Relaxed surfaces of PbIr2O6 (P-31m)

Miller indices refer to the conventional cell with roughly a = 5.3 Å, c = 5.2 Å. A slab's termination, or an adsorbate's site, needn't be the most stable one. Unless it was free, the lattice is the bulk crystal's, which may come from another functional.

A (0001) slab with O added as an adsorbate (8 Ir, 25 O and 4 Pb atoms, net moment 3.5 μB), relaxed in RPBE with the first 25 atoms held:
37
Lattice="5.3709 0 0 0 9.3027 0 0 0 25.0037" pbc="T T F"
Pb 5.359 0 6.349
O 1.975 0 7.498
O 4.363 1.749 7.471
O 4.862 4.651 7.526
O 4.363 7.554 7.471
O 1.647 2.829 7.575
O 1.647 6.474 7.575
Ir 2.684 1.571 8.586
Ir 0.009 3.121 8.579
Ir 0.009 6.182 8.579
Ir 2.684 7.731 8.586
O 3.41 0 9.568
O 1.001 1.731 9.65
O 3.731 2.846 9.628
O 3.731 6.456 9.628
O 1.001 7.572 9.65
O 0.56 4.651 9.697
Pb 0.026 0 11.137
Pb 2.659 4.651 11.367
O 2.126 0 12.807
O 4.325 1.805 12.876
O 1.684 2.92 12.854
O 4.646 4.651 12.936
O 1.684 6.382 12.854
O 4.325 7.498 12.876
Ir 2.674 1.54 13.927
Ir 5.354 3.074 13.934
Ir 5.354 6.228 13.934
Ir 2.674 7.762 13.927
O 1.023 1.808 14.906
O 1.024 7.493 14.907
O 3.195 0 14.962
O 3.685 2.903 15.031
O 3.686 6.4 15.032
O 0.757 4.65 15.051
O 0.261 4.648 16.439
Pb 3.317 4.651 16.558

A (0001) slab with O added as an adsorbate (8 Ir, 25 O and 4 Pb atoms, net moment 4.8 μB), relaxed in RPBE with the first 25 atoms held:
37
Lattice="5.3709 0 0 0 9.3027 0 0 0 25.0037" pbc="T T F"
Pb 5.359 0 6.349
O 1.975 0 7.498
O 4.363 1.749 7.471
O 4.862 4.651 7.526
O 4.363 7.554 7.471
O 1.647 2.829 7.575
O 1.647 6.474 7.575
Ir 2.684 1.571 8.586
Ir 0.009 3.121 8.579
Ir 0.009 6.182 8.579
Ir 2.684 7.731 8.586
O 3.41 0 9.568
O 1.001 1.731 9.65
O 3.731 2.846 9.628
O 3.731 6.456 9.628
O 1.001 7.572 9.65
O 0.56 4.651 9.697
Pb 0.026 0 11.137
Pb 2.659 4.651 11.367
O 2.126 0 12.807
O 4.325 1.805 12.876
O 1.684 2.92 12.854
O 4.646 4.651 12.936
O 1.684 6.382 12.854
O 4.325 7.498 12.876
Ir 0.008 3.1 13.91
Ir 0.008 6.203 13.909
Ir 2.687 1.595 13.953
Ir 2.685 7.709 13.952
O 1.034 1.853 14.944
O 1.035 7.448 14.946
O 3.668 3.068 14.971
O 0.724 4.651 14.993
O 3.667 6.236 14.97
O 3.478 0.675 15.46
O 3.475 8.63 15.461
Pb 2.669 4.653 16.224

A (0001) slab with Cl added as an adsorbate (1 Cl, 8 Ir, 24 O and 4 Pb atoms, net moment 4.1 μB), relaxed in RPBE with the first 25 atoms held:
37
Lattice="5.3709 0 0 0 9.3027 0 0 0 25.0037" pbc="T T F"
Pb 5.359 0 6.349
O 1.975 0 7.498
O 4.363 1.749 7.471
O 4.862 4.651 7.526
O 4.363 7.554 7.471
O 1.647 2.829 7.575
O 1.647 6.474 7.575
Ir 2.684 1.571 8.586
Ir 0.009 3.121 8.579
Ir 0.009 6.182 8.579
Ir 2.684 7.731 8.586
O 3.41 0 9.568
O 1.001 1.731 9.65
O 3.731 2.846 9.628
O 3.731 6.456 9.628
O 1.001 7.572 9.65
O 0.56 4.651 9.697
Pb 0.026 0 11.137
Pb 2.659 4.651 11.367
O 2.126 0 12.807
O 4.325 1.805 12.876
O 1.684 2.92 12.854
O 4.646 4.651 12.936
O 1.684 6.382 12.854
O 4.325 7.498 12.876
Ir 2.688 1.538 13.936
Ir 0.006 3.095 13.939
Ir 0.006 6.208 13.94
Ir 2.688 7.764 13.936
O 1.05 1.823 14.92
O 0.659 4.651 14.933
O 1.05 7.48 14.921
O 3.216 0 14.965
O 3.717 2.88 15.021
O 3.718 6.424 15.022
Pb 2.961 4.649 16.595
Cl 5.068 4.644 18.14

A (0001) slab (8 Ir, 24 O and 4 Pb atoms, net moment 3.8 μB), relaxed in RPBE with the first 25 atoms held:
36
Lattice="5.3709 0 0 0 9.3027 0 0 0 25.0037" pbc="T T F"
Pb 5.359 0 6.349
O 1.975 0 7.498
O 4.363 1.749 7.471
O 4.862 4.651 7.526
O 4.363 7.554 7.471
O 1.647 2.829 7.575
O 1.647 6.474 7.575
Ir 2.684 1.571 8.586
Ir 0.009 3.121 8.579
Ir 0.009 6.182 8.579
Ir 2.684 7.731 8.586
O 3.41 0 9.568
O 1.001 1.731 9.65
O 3.731 2.846 9.628
O 3.731 6.456 9.628
O 1.001 7.572 9.65
O 0.56 4.651 9.697
Pb 0.026 0 11.137
Pb 2.659 4.651 11.367
O 2.126 0 12.807
O 4.325 1.805 12.876
O 1.684 2.92 12.854
O 4.646 4.651 12.936
O 1.684 6.382 12.854
O 4.325 7.498 12.876
Ir 2.679 1.53 13.925
Ir 0.004 3.081 13.917
Ir 0.004 6.222 13.917
Ir 2.679 7.773 13.925
O 1.044 1.826 14.93
O 1.044 7.477 14.93
O 3.193 0 14.981
O 3.694 2.907 15.028
O 0.709 4.651 15.004
O 3.694 6.396 15.028
Pb 2.697 4.651 16.154
